Relaxed surfaces of RbBi2 (Fd-3m)

Miller indices refer to the conventional cell with roughly a = 9.6 Å. A slab's termination, or an adsorbate's site, needn't be the most stable one. Unless it was free, the lattice is the bulk crystal's, which may come from another functional.

A (311) slab (40 Bi and 20 Rb atoms), relaxed in r2SCAN+rVV10:
60
Lattice="11.7014 0 0 3.9005 12.9363 0 0 0 30.3034" pbc="T T F"
Bi 4.777 7.437 8.224
Rb 8.812 2.734 8.772
Rb 10.846 8.998 8.948
Bi 2.035 6.459 9.446
Bi 3.005 9.69 9.421
Bi 11.597 0.044 9.516
Bi 5.867 0.074 9.492
Bi 12.567 3.305 9.523
Rb 4.694 3.771 9.54
Bi 7.474 6.525 9.467
Rb 6.755 10.46 9.597
Bi 12.628 12.209 10.702
Bi 10.719 5.46 10.772
Rb 2.865 0.901 11.973
Bi 6.808 1.457 12.105
Bi 7.667 4.778 12.139
Rb 4.774 7.412 12.053
Bi 3.859 11.22 12.109
Bi 1.896 4.715 12.183
Bi 8.628 8.003 12.242
Bi 9.675 11.225 12.181
Rb 10.669 2.073 12.673
Rb 12.632 8.564 12.685
Bi 4.834 3.883 13.636
Bi 6.824 10.263 13.732
Rb 10.701 5.649 14.738
Rb 12.658 11.995 14.785
Bi 1.87 2.95 15.114
Bi 9.622 9.41 15.093
Bi 7.93 2.938 15.211
Bi 2.925 6.174 15.152
Bi 3.981 9.399 15.189
Bi 4.876 12.642 15.152
Rb 4.894 0.353 15.519
Rb 6.851 6.7 15.565
Bi 10.729 2.085 16.572
Bi 12.718 8.465 16.668
Rb 4.92 3.784 17.619
Rb 6.883 10.275 17.63
Bi 7.877 1.123 18.122
Bi 8.924 4.345 18.061
Bi 3.954 7.633 18.121
Bi 1.991 1.128 18.194
Bi 9.885 7.571 18.164
Bi 10.745 10.891 18.199
Rb 12.778 4.936 18.251
Rb 14.687 11.447 18.331
Bi 6.833 6.888 19.532
Bi 4.924 0.139 19.602
Rb 10.797 1.889 20.706
Bi 10.078 5.824 20.837
Rb 12.858 8.577 20.763
Bi 4.985 9.044 20.781
Bi 5.955 12.305 20.787
Bi 11.685 12.275 20.811
Bi 2.845 2.659 20.883
Bi 3.816 5.89 20.858
Rb 6.706 3.351 21.355
Rb 8.74 9.614 21.531
Bi 12.775 4.912 22.079

A (331) slab (40 Bi and 20 Rb atoms), relaxed in r2SCAN+rVV10:
60
Lattice="13.5116 0 0 3.3779 14.7239 0 0 0 26.8593" pbc="T T F"
Bi 4.98 8.455 8.102
Rb 11.759 14.42 8.145
Rb 5.105 14.411 8.225
Bi 3.373 10.856 9.068
Bi 6.756 10.885 9.064
Bi 1.65 3.522 9.191
Bi 10.137 11.025 9.151
Bi 13.453 11.039 9.166
Bi 8.449 3.548 9.307
Rb 15.063 7.494 9.733
Rb 8.511 7.531 9.803
Rb 5.031 5.034 10.198
Bi 8.584 13.497 10.207
Bi 15.042 13.626 10.171
Rb 11.808 5.05 10.427
Bi 10.141 1.505 11.141
Bi 13.522 1.648 11.122
Bi 3.337 1.704 11.135
Bi 5.025 8.988 11.074
Bi 11.83 9.142 11.126
Bi 6.751 1.582 11.157
Rb 5.077 12.853 12.08
Bi 8.373 4.301 12.236
Rb 11.818 12.817 12.22
Bi 1.715 4.294 12.265
Rb 8.462 10.46 12.671
Rb 15.175 10.481 12.667
Bi 3.356 6.943 13.35
Bi 6.756 6.974 13.43
Bi 13.512 6.974 13.43
Bi 8.445 14.336 13.43
Bi 15.201 14.336 13.43
Bi 10.156 7.006 13.509
Rb 5.05 3.489 14.188
Rb 11.848 3.468 14.192
Rb 1.694 1.132 14.639
Bi 5.139 9.648 14.623
Bi 11.796 9.654 14.595
Rb 8.434 1.096 14.78
Bi 1.681 4.807 15.734
Bi 10.174 12.245 15.724
Bi 13.501 12.301 15.737
Bi 3.37 12.443 15.719
Bi 6.761 12.367 15.702
Bi 8.487 4.961 15.786
Rb 15.215 8.899 16.432
Bi 11.981 0.323 16.689
Bi 4.927 0.452 16.653
Rb 8.481 8.915 16.661
Rb 5 6.418 17.056
Rb 11.96 6.455 17.126
Bi 5.062 10.401 17.553
Bi 3.375 2.924 17.708
Bi 13.57 2.91 17.693
Bi 11.862 10.427 17.668
Bi 6.755 3.064 17.795
Bi 10.139 3.093 17.791
Rb 11.784 14.261 18.634
Rb 5.131 14.253 18.715
Bi 8.532 5.494 18.757

A (111) slab (24 Bi and 12 Rb atoms), relaxed in r2SCAN+rVV10:
36
Lattice="6.7558 0 0 0 11.7014 0 0 0 32.4482" pbc="T T F"
Bi 1.689 1.042 8.135
Rb 5.067 2.965 8.525
Rb 1.689 8.718 8.68
Bi 1.689 2.955 10.564
Bi 3.385 11.683 10.551
Bi 6.749 11.683 10.551
Bi 3.451 5.828 10.774
Bi 6.682 5.828 10.774
Bi 5.067 8.793 10.779
Rb 5.067 2.87 12.772
Rb 1.689 8.783 12.773
Bi 1.689 4.966 13.457
Bi 5.067 10.608 13.45
Rb 1.689 0.977 14.094
Rb 5.067 6.807 14.216
Bi 5.067 0.975 16.224
Bi 0.02 3.878 16.241
Bi 3.358 3.878 16.241
Bi 1.689 6.826 16.224
Bi 0.02 9.773 16.207
Bi 3.358 9.773 16.207
Rb 5.067 6.845 18.232
Rb 1.689 0.973 18.355
Bi 5.067 3.044 18.998
Bi 1.689 8.685 18.991
Rb 1.689 4.869 19.675
Rb 5.067 10.781 19.676
Bi 5.067 4.859 21.669
Bi 3.451 7.823 21.674
Bi 6.682 7.823 21.674
Bi 3.385 1.968 21.897
Bi 6.749 1.968 21.897
Bi 1.689 10.697 21.884
Rb 1.689 4.934 23.768
Rb 5.067 10.686 23.923
Bi 1.689 0.908 24.313

A (331) slab (20 Bi and 10 Rb atoms), relaxed in r2SCAN+rVV10 with the first 12 atoms held:
30
Lattice="6.7558 0 0 3.3779 14.7239 0 0 0 26.5853" pbc="T T F"
Bi 3.378 1.55 11.238
Bi 6.756 1.55 11.238
Bi 5.067 8.912 11.238
Rb 5.067 12.787 12.06
Bi 1.689 4.262 12.334
Rb 8.445 10.462 12.608
Bi 3.378 6.974 13.43
Bi 6.756 6.974 13.43
Bi 8.445 14.336 13.43
Rb 5.067 3.487 14.252
Bi 5.067 9.687 14.526
Rb 1.689 1.162 14.8
Bi 5.067 8.434 8.223
Rb 5.067 14.35 8.203
Bi 3.373 10.838 9.109
Bi 6.76 10.838 9.109
Bi 1.689 3.429 9.32
Rb 8.445 7.382 9.796
Rb 5.067 4.962 10.319
Bi 8.445 13.678 10.274
Bi 3.347 12.334 15.643
Bi 6.787 12.334 15.643
Bi 1.689 4.771 15.923
Rb 8.445 8.869 16.482
Bi 5.067 0.59 16.77
Rb 5.067 6.405 17.074
Bi 5.067 10.345 17.496
Bi 3.359 2.99 17.882
Bi 6.774 2.99 17.882
Rb 5.067 14.2 18.63

A (110) slab (40 Bi and 20 Rb atoms), relaxed in r2SCAN+rVV10:
60
Lattice="9.5541 0 0 0 13.5116 0 0 0 32.7894" pbc="T T F"
Bi 2.328 11.961 8.096
Bi 7.194 1.852 8.223
Bi 0.051 0.062 9.435
Rb 3.46 1.869 9.533
Rb 6.035 5.235 9.493
Rb 3.529 8.536 9.541
Bi 9.413 3.46 9.581
Bi 0.115 10.217 9.569
Rb 6.081 11.875 9.617
Bi 0.002 6.853 9.684
Bi 7.273 8.403 11.126
Bi 2.341 11.815 11.137
Bi 7.171 1.89 11.26
Bi 2.36 5.298 11.297
Bi 4.789 3.422 12.921
Bi 4.736 6.8 12.897
Rb 1.219 1.737 12.995
Rb 1.145 8.521 13.04
Rb 8.379 11.83 12.964
Bi 4.816 0.056 13.12
Rb 8.362 5.178 13.062
Bi 4.796 10.168 13.135
Bi 2.449 5.176 14.626
Bi 7.123 1.614 14.831
Bi 7.104 8.551 14.757
Bi 2.426 11.788 14.798
Rb 5.975 5.088 16.285
Bi 9.515 13.51 16.347
Rb 3.491 1.689 16.395
Bi 9.515 3.38 16.442
Bi 0.036 6.739 16.434
Rb 3.572 8.445 16.395
Bi 0.036 10.151 16.355
Rb 5.975 11.801 16.504
Bi 7.123 1.764 17.959
Bi 2.426 5.102 17.991
Bi 7.104 8.338 18.033
Bi 2.449 11.713 18.164
Bi 4.816 3.322 19.669
Bi 4.796 6.722 19.654
Rb 1.145 8.368 19.749
Rb 8.362 11.712 19.727
Rb 1.219 1.641 19.795
Rb 8.379 5.059 19.825
Bi 4.736 10.089 19.893
Bi 4.789 13.467 19.868
Bi 7.171 1.488 21.529
Bi 2.36 11.591 21.492
Bi 2.341 5.075 21.652
Bi 7.273 8.486 21.663
Bi 0.002 10.036 23.105
Rb 6.081 5.015 23.173
Bi 0.115 6.672 23.22
Rb 3.529 8.354 23.249
Bi 9.413 13.43 23.209
Rb 3.46 1.509 23.257
Rb 6.035 11.655 23.296
Bi 0.051 3.315 23.355
Bi 7.194 1.526 24.567
Bi 2.328 4.929 24.693

A (531) slab (28 Bi and 14 Rb atoms), relaxed in r2SCAN+rVV10 with the first 14 atoms held:
42
Lattice="11.7014 0 0 -1.9502 11.5377 0 0 0 26.599" pbc="T T F"
Bi 5.851 2.967 11.382
Rb 3.9 10.549 11.584
Bi 2.925 4.45 12.189
Bi 8.776 4.45 12.189
Bi 7.801 10.219 12.189
Rb 0 9.889 12.795
Bi 0 5.934 12.997
Rb 0 1.978 13.199
Bi 3.9 1.648 13.804
Bi 2.925 7.417 13.804
Bi 8.776 7.417 13.804
Rb 7.801 1.319 14.41
Bi 5.851 8.901 14.612
Rb 5.851 4.945 14.813
Rb 6.008 0.897 7.937
Bi 3.937 8.685 8.367
Rb 4.051 4.878 8.521
Bi 1.153 10.051 8.946
Bi 7.927 4.317 9.263
Bi 6.756 9.968 9.259
Rb 0.05 3.836 9.632
Rb 9.827 7.673 9.797
Bi 9.724 11.494 9.971
Bi 2.994 1.347 10.432
Bi 8.784 1.483 10.44
Bi 1.957 7.407 10.548
Rb 5.834 6.88 11.336
Bi 2.857 10.427 15.315
Bi 9.619 4.725 15.617
Bi 8.845 10.288 15.585
Rb 1.851 4.251 16.04
Bi 1.951 0.329 16.411
Rb 0.211 7.967 16.644
Bi 4.738 1.998 16.914
Bi 4.114 7.473 16.904
Bi 10.751 1.813 17.242
Bi 7.733 3.486 17.859
Rb 7.795 7.319 17.928
Rb 5.549 11.069 18.11
Bi 4.858 4.815 18.334
Bi 10.556 4.698 18.483
Bi 9.72 10.654 18.462

A (310) slab (28 Bi and 14 Rb atoms), relaxed in r2SCAN+rVV10 with the first 18 atoms held:
42
Lattice="9.5541 0 0 0 15.1064 0 0 0 25.7191" pbc="T T F"
Bi 7.166 2.266 10.971
Rb 8.36 6.043 10.971
Bi 7.166 9.819 10.971
Rb 5.971 13.596 10.971
Bi 4.777 4.532 11.727
Bi 0 12.085 11.727
Rb 1.194 3.021 12.482
Bi 2.389 6.798 12.482
Rb 3.583 10.574 12.482
Bi 2.389 14.351 12.482
Bi 4.777 1.511 13.237
Bi 0 9.064 13.237
Rb 8.36 0 13.993
Bi 7.166 3.777 13.993
Rb 5.971 7.553 13.993
Bi 7.166 11.33 13.993
Bi 0 6.043 14.748
Bi 4.777 13.596 14.748
Rb 6.024 4.696 7.889
Rb 8.307 12.249 7.889
Bi 7.204 0.971 8.194
Bi 7.127 8.524 8.194
Bi 9.514 2.982 8.816
Bi 4.817 10.535 8.816
Rb 3.496 1.415 9.364
Rb 1.282 8.968 9.364
Bi 2.516 5.212 9.592
Bi 2.261 12.765 9.592
Bi 0.005 0.048 10.123
Bi 4.772 7.601 10.123
Bi 2.247 0.688 15.568
Rb 3.365 4.467 15.611
Bi 2.53 8.241 15.568
Rb 1.412 12.02 15.611
Bi 9.389 2.754 16.216
Bi 4.942 10.307 16.216
Bi 7.025 5.282 16.713
Bi 7.307 12.835 16.713
Rb 5.822 1.388 17.188
Rb 8.509 8.941 17.188
Bi 4.882 7.52 17.531
Bi 9.449 15.073 17.531
